Relaxed structures: P63/mmc Re(0001) on P4/nmm Bi2OS2(001)

12 cells of Re(0001) on 5 of Bi2OS2(001), with [11-20] along [110]; the film is strained by +1.6% and −2.3% in the plane and +0.2% along its normal. The learned potential PET-MAD placed the film on the substrate, for up to three pairs of terminations. DFT then relaxed up to 6 Å on each side of the interface, with the rest of the substrate held and the rest of the film rigid, and the same atoms of each slab alone.

The interface (Bi40O20Re72S40), relaxed in r2SCAN+rVV10:
172
Lattice="3.9508 3.9508 0 -11.8525 7.9017 0 0 0 53.76" pbc="T T F"
S 0.004 1.98 7.436
S -7.898 5.93 7.436
S -3.947 5.93 7.436
S 0.004 5.93 7.436
S -7.898 9.881 7.436
Bi -1.984 3.952 7.779
Bi 1.967 3.952 7.779
Bi -9.885 7.903 7.779
Bi -5.935 7.903 7.779
Bi -1.984 7.903 7.779
S -5.926 3.952 10.265
S -1.975 3.952 10.265
S 1.976 3.952 10.265
S -9.876 7.903 10.265
S -5.926 7.903 10.265
Bi 0 1.975 11.599
Bi -7.902 5.926 11.599
Bi -3.951 5.926 11.599
Bi 0 5.926 11.599
Bi -7.902 9.877 11.599
O 0 0 12.854
O -1.975 1.975 12.854
O 1.975 1.975 12.854
O -3.951 3.951 12.854
O 0 3.951 12.854
O -5.926 5.926 12.854
O -1.975 5.926 12.854
O -7.902 7.902 12.854
O -3.951 7.902 12.854
O -5.926 9.877 12.854
Bi -5.926 3.951 14.109
Bi -1.975 3.951 14.109
Bi 1.975 3.951 14.109
Bi -9.877 7.902 14.109
Bi -5.926 7.902 14.109
S 0 1.975 15.461
S -7.902 5.926 15.461
S -3.951 5.926 15.461
S 0 5.926 15.461
S -7.902 9.877 15.461
Bi 0 1.975 17.964
Bi -7.902 5.926 17.964
Bi -3.951 5.926 17.964
Bi 0 5.926 17.964
Bi -7.902 9.877 17.964
S -5.926 3.951 18.326
S -1.975 3.951 18.326
S 1.975 3.951 18.326
S -9.877 7.902 18.326
S -5.926 7.902 18.326
S 0 1.975 21.303
S -7.902 5.926 21.303
S -3.951 5.926 21.303
S 0 5.926 21.303
S -7.902 9.877 21.303
Bi -5.926 3.951 21.664
Bi -1.975 3.951 21.664
Bi 1.975 3.951 21.664
Bi -9.877 7.902 21.664
Bi -5.926 7.902 21.664
S -5.926 3.951 24.168
S -1.975 3.951 24.168
S 1.975 3.951 24.168
S -9.877 7.902 24.168
S -5.926 7.902 24.168
Bi 0 1.975 25.52
Bi -7.902 5.926 25.52
Bi -3.951 5.926 25.52
Bi 0 5.926 25.52
Bi -7.902 9.877 25.52
O 0 0 26.774
O -1.975 1.975 26.774
O 1.975 1.975 26.774
O -3.951 3.951 26.774
O 0 3.951 26.774
O -5.926 5.926 26.774
O -1.975 5.926 26.774
O -7.902 7.902 26.774
O -3.951 7.902 26.774
O -5.926 9.877 26.774
Bi -5.926 3.951 28.029
Bi -1.975 3.951 28.029
Bi 1.975 3.951 28.029
Bi -9.877 7.902 28.029
Bi -5.926 7.902 28.029
S -7.844 5.917 29.539
S -4.026 5.921 29.532
S 0.214 1.88 29.613
S -0.202 5.971 29.561
S -7.893 9.843 29.684
Bi -2.01 6.396 31.333
Bi -5.89 5.59 31.425
Bi -5.85 10.105 31.409
Bi -9.935 9.389 31.525
Bi 1.843 4.625 32.812
S -4.176 4.08 33.332
S -7.553 7.41 33.326
S -0.92 4.582 33.405
S -4.094 7.889 33.37
S -7.458 11.288 33.473
Re -7.75 5.699 35.027
Re -0.527 6.357 35.041
Re -5.845 7.619 35.026
Re -2.575 4.347 35.101
Re 0.801 1.079 35.235
Re 2.725 2.98 35.172
Re -1.832 1.741 35.305
Re 0.117 3.665 35.34
Re -8.426 8.291 35.35
Re -6.411 10.237 35.336
Re -5.136 4.992 35.356
Re -3.184 7.003 35.379
Re -2.968 2.831 37.33
Re -7.576 11.386 37.342
Re -0.339 2.17 37.428
Re 1.672 4.155 37.37
Re -0.994 4.812 37.364
Re -3.62 5.451 37.412
Re -6.274 6.133 37.358
Re -8.876 6.772 37.392
Re -1.629 7.426 37.395
Re -4.293 8.11 37.359
Re -6.911 8.739 37.39
Re -9.56 9.416 37.409
Re -3.172 6.978 39.642
Re 0.78 1.045 39.695
Re -1.863 1.719 39.672
Re 2.755 3.033 39.697
Re 0.122 3.69 39.666
Re -2.51 4.341 39.683
Re -5.153 5.009 39.669
Re -7.777 5.654 39.694
Re -0.536 6.32 39.689
Re -5.802 7.633 39.695
Re -8.439 8.298 39.68
Re -6.462 10.269 39.658
Re -0.341 2.172 41.851
Re -2.975 2.83 41.851
Re 1.634 4.147 41.851
Re -1 4.806 41.851
Re -3.633 5.464 41.851
Re -6.267 6.123 41.851
Re -8.901 6.781 41.851
Re -1.658 7.44 41.851
Re -4.292 8.098 41.851
Re -6.926 8.757 41.851
Re -9.56 9.415 41.851
Re -7.584 11.39 41.851
Re 0.769 1.063 44.114
Re -1.865 1.721 44.114
Re 2.744 3.038 44.114
Re 0.11 3.697 44.114
Re -2.523 4.355 44.114
Re -5.157 5.014 44.114
Re -7.791 5.672 44.114
Re -0.548 6.331 44.114
Re -3.182 6.989 44.114
Re -5.816 7.647 44.114
Re -8.45 8.306 44.114
Re -6.474 10.281 44.114
Re -0.343 2.176 46.244
Re -2.977 2.834 46.244
Re 1.633 4.151 46.244
Re -1.001 4.81 46.244
Re -3.635 5.468 46.244
Re -6.269 6.127 46.244
Re -8.903 6.785 46.244
Re -1.66 7.444 46.244
Re -4.293 8.102 46.244
Re -6.927 8.76 46.244
Re -9.561 9.419 46.244
Re -7.586 11.394 46.244

The strained slab of P63/mmc Re(0001) alone (Re72), relaxed in r2SCAN+rVV10:
72
Lattice="3.9508 3.9508 0 -11.8525 7.9017 0 0 0 25.6" pbc="T T F"
Re 0.784 1.018 7.335
Re -1.85 1.677 7.335
Re 2.759 2.994 7.335
Re 0.126 3.653 7.335
Re -2.508 4.311 7.335
Re -5.142 4.97 7.335
Re -7.776 5.628 7.335
Re -0.533 6.286 7.335
Re -3.167 6.945 7.335
Re -5.801 7.603 7.335
Re -8.435 8.262 7.335
Re -6.459 10.237 7.335
Re -0.322 2.128 9.429
Re -2.956 2.787 9.429
Re 1.654 4.104 9.429
Re -0.98 4.762 9.429
Re -3.614 5.421 9.429
Re -6.248 6.079 9.429
Re -8.882 6.737 9.429
Re -1.639 7.396 9.429
Re -4.273 8.054 9.429
Re -6.906 8.713 9.429
Re -9.54 9.371 9.429
Re -7.565 11.347 9.429
Re 0.781 1.008 11.738
Re -1.853 1.667 11.738
Re 2.757 2.984 11.738
Re 0.123 3.642 11.738
Re -2.511 4.301 11.738
Re -5.145 4.959 11.738
Re -7.779 5.618 11.738
Re -0.536 6.276 11.738
Re -3.17 6.935 11.737
Re -5.804 7.593 11.738
Re -8.437 8.252 11.738
Re -6.462 10.227 11.738
Re -0.341 2.131 13.909
Re -2.975 2.789 13.909
Re 1.634 4.106 13.909
Re -1 4.765 13.909
Re -3.633 5.423 13.909
Re -6.267 6.082 13.909
Re -8.901 6.74 13.909
Re -1.658 7.399 13.909
Re -4.292 8.057 13.909
Re -6.926 8.716 13.909
Re -9.56 9.374 13.909
Re -7.584 11.35 13.909
Re 0.769 1.022 16.172
Re -1.865 1.68 16.172
Re 2.744 2.997 16.172
Re 0.11 3.656 16.172
Re -2.523 4.314 16.172
Re -5.157 4.973 16.172
Re -7.791 5.631 16.172
Re -0.548 6.29 16.172
Re -3.182 6.948 16.172
Re -5.816 7.607 16.172
Re -8.45 8.265 16.172
Re -6.474 10.241 16.172
Re -0.343 2.135 18.302
Re -2.977 2.793 18.302
Re 1.633 4.11 18.302
Re -1.001 4.769 18.302
Re -3.635 5.427 18.302
Re -6.269 6.086 18.302
Re -8.903 6.744 18.302
Re -1.66 7.403 18.302
Re -4.293 8.061 18.302
Re -6.927 8.72 18.302
Re -9.561 9.378 18.302
Re -7.586 11.353 18.302
